Relaxed surfaces of O2MgLi2 (Pmma)

Miller indices refer to the conventional cell with roughly a = 6.8 Å, b = 3.2 Å, c = 4.5 Å. A slab's termination, or an adsorbate's site, needn't be the most stable one. Unless it was free, the lattice is the bulk crystal's, which may come from another functional.

A (201) slab (12 Li, 6 Mg and 12 O atoms), relaxed in RPBE:
30
Lattice="3.3385 0 0 0 11.6681 0 0 0 21.9105" pbc="T T F"
Li 1.669 0.88 7.294
Mg 0 3.771 7.63
Li 1.669 6.598 7.815
O 0 1.808 7.968
O 1.669 4.587 7.958
Li 1.669 8.954 8.013
O 0 7.698 8.163
O 1.669 10.897 8.326
Mg 0 11.605 8.979
Li 1.669 2.442 9.172
Li 1.669 4.897 9.992
Mg 0 7.566 10.147
Li 1.669 10.212 10.508
O 1.669 2.967 10.92
O 0 5.645 10.955
O 1.669 8.323 10.991
O 0 11.479 10.955
Li 1.669 1.078 11.402
Mg 0 3.724 11.763
Li 1.669 6.393 11.918
Li 1.669 8.848 12.738
Mg 0 11.353 12.931
O 1.669 0.393 13.584
O 0 3.592 13.747
Li 1.669 2.336 13.897
O 0 9.482 13.942
O 1.669 6.703 13.952
Li 1.669 4.692 14.096
Mg 0 7.519 14.28
Li 1.669 10.41 14.616

A (201) slab with H added as an adsorbate (1 H, 24 Li, 12 Mg and 24 O atoms), relaxed in RPBE with the first 36 atoms held:
61
Lattice="6.677 0 0 0 11.6681 0 0 0 21.9105" pbc="T T F"
Li 1.669 0.88 6.044
Li 5.008 0.88 6.044
Mg 0 3.771 6.38
Mg 3.339 3.771 6.38
Li 1.669 6.598 6.565
Li 5.008 6.598 6.565
O 0 1.808 6.718
O 3.339 1.808 6.718
O 1.669 4.587 6.708
O 5.008 4.587 6.708
Li 1.669 8.954 6.763
Li 5.008 8.954 6.763
O 0 7.698 6.913
O 3.339 7.698 6.913
O 1.669 10.897 7.076
O 5.008 10.897 7.076
Mg 0 11.605 7.729
Mg 3.339 11.605 7.729
Li 1.669 2.442 7.922
Li 5.008 2.442 7.922
Li 1.669 4.897 8.742
Li 5.008 4.897 8.742
Mg 0 7.566 8.897
Mg 3.339 7.566 8.897
Li 1.669 10.212 9.258
Li 5.008 10.212 9.258
O 1.669 2.967 9.67
O 5.008 2.967 9.67
O 0 5.645 9.705
O 3.339 5.645 9.705
O 1.669 8.323 9.741
O 5.008 8.323 9.741
O 0 11.479 9.705
O 3.339 11.479 9.705
Li 1.669 1.078 10.152
Li 5.008 1.078 10.152
Mg 0.006 3.748 10.411
Mg 3.333 3.76 10.454
Li 1.675 6.477 10.671
Li 4.999 6.469 10.68
Li 1.663 8.749 11.54
Li 5.026 8.746 11.545
Mg 0.001 11.342 11.692
Mg 3.353 11.271 11.658
O 1.697 0.438 12.325
O 4.99 0.501 12.286
Li 4.859 2.37 12.501
O 3.358 3.628 12.48
O 6.57 3.733 12.5
O 1.686 6.79 12.675
O 5 6.794 12.685
O 3.352 9.528 12.684
O 6.675 9.533 12.682
Li 2.352 2.083 12.756
Li 1.857 4.879 12.837
Li 4.84 4.886 12.899
H 0.2 2.948 12.981
Mg 0.006 7.588 13.258
Mg 3.342 7.621 13.273
Li 1.675 10.38 13.426
Li 5.012 10.393 13.433

A (201) slab with H added as an adsorbate (1 H, 24 Li, 12 Mg and 24 O atoms), relaxed in RPBE with the first 36 atoms held:
61
Lattice="6.677 0 0 0 11.6681 0 0 0 21.9105" pbc="T T F"
Li 1.669 0.88 6.044
Li 5.008 0.88 6.044
Mg 0 3.771 6.38
Mg 3.339 3.771 6.38
Li 1.669 6.598 6.565
Li 5.008 6.598 6.565
O 0 1.808 6.718
O 3.339 1.808 6.718
O 1.669 4.587 6.708
O 5.008 4.587 6.708
Li 1.669 8.954 6.763
Li 5.008 8.954 6.763
O 0 7.698 6.913
O 3.339 7.698 6.913
O 1.669 10.897 7.076
O 5.008 10.897 7.076
Mg 0 11.605 7.729
Mg 3.339 11.605 7.729
Li 1.669 2.442 7.922
Li 5.008 2.442 7.922
Li 1.669 4.897 8.742
Li 5.008 4.897 8.742
Mg 0 7.566 8.897
Mg 3.339 7.566 8.897
Li 1.669 10.212 9.258
Li 5.008 10.212 9.258
O 1.669 2.967 9.67
O 5.008 2.967 9.67
O 0 5.645 9.705
O 3.339 5.645 9.705
O 1.669 8.323 9.741
O 5.008 8.323 9.741
O 0 11.479 9.705
O 3.339 11.479 9.705
Li 1.669 1.078 10.152
Li 5.008 1.078 10.152
Mg 0.001 3.749 10.428
Mg 3.339 3.743 10.447
Li 1.663 6.484 10.661
Li 5 6.48 10.677
Li 1.695 8.754 11.547
Li 5.033 8.779 11.536
Mg 0.005 11.342 11.685
Mg 3.351 11.302 11.664
O 1.693 0.443 12.299
O 5 0.457 12.296
O 3.324 3.63 12.471
O 6.389 3.601 12.473
Li 2.053 2.209 12.647
Li 4.86 2.298 12.643
O 1.723 6.845 12.681
O 4.997 6.784 12.698
O 0.005 9.528 12.684
O 3.359 9.555 12.692
Li 4.858 4.859 12.816
Li 2.246 5.078 12.851
H 0.256 3.817 13.244
Mg 0.012 7.591 13.249
Mg 3.377 7.684 13.314
Li 1.677 10.414 13.41
Li 5.019 10.433 13.416

A (201) slab (24 Li, 12 Mg and 24 O atoms), relaxed in RPBE with the first 36 atoms held:
60
Lattice="6.677 0 0 0 11.6681 0 0 0 21.9105" pbc="T T F"
Li 1.669 0.88 6.044
Li 5.008 0.88 6.044
Mg 0 3.771 6.38
Mg 3.339 3.771 6.38
Li 1.669 6.598 6.565
Li 5.008 6.598 6.565
O 0 1.808 6.718
O 3.339 1.808 6.718
O 1.669 4.587 6.708
O 5.008 4.587 6.708
Li 1.669 8.954 6.763
Li 5.008 8.954 6.763
O 0 7.698 6.913
O 3.339 7.698 6.913
O 1.669 10.897 7.076
O 5.008 10.897 7.076
Mg 0 11.605 7.729
Mg 3.339 11.605 7.729
Li 1.669 2.442 7.922
Li 5.008 2.442 7.922
Li 1.669 4.897 8.742
Li 5.008 4.897 8.742
Mg 0 7.566 8.897
Mg 3.339 7.566 8.897
Li 1.669 10.212 9.258
Li 5.008 10.212 9.258
O 1.669 2.967 9.67
O 5.008 2.967 9.67
O 0 5.645 9.705
O 3.339 5.645 9.705
O 1.669 8.323 9.741
O 5.008 8.323 9.741
O 0 11.479 9.705
O 3.339 11.479 9.705
Li 1.669 1.078 10.152
Li 5.008 1.078 10.152
Mg 0 3.724 10.513
Mg 3.339 3.725 10.513
Li 1.67 6.392 10.668
Li 5.009 6.393 10.668
Li 1.671 8.848 11.488
Li 5.012 8.846 11.489
Mg 0 11.353 11.681
Mg 3.339 11.352 11.681
O 1.67 0.393 12.333
O 5.008 0.393 12.333
O 0.002 3.592 12.495
O 3.34 3.594 12.495
Li 1.669 2.336 12.648
Li 5.008 2.336 12.648
O 1.671 6.704 12.701
O 5.011 6.706 12.699
O 0.001 9.484 12.691
O 3.339 9.483 12.693
Li 1.671 4.693 12.844
Li 5.011 4.692 12.843
Mg 0.003 7.521 13.032
Mg 3.341 7.52 13.029
Li 1.669 10.41 13.366
Li 5.008 10.41 13.366
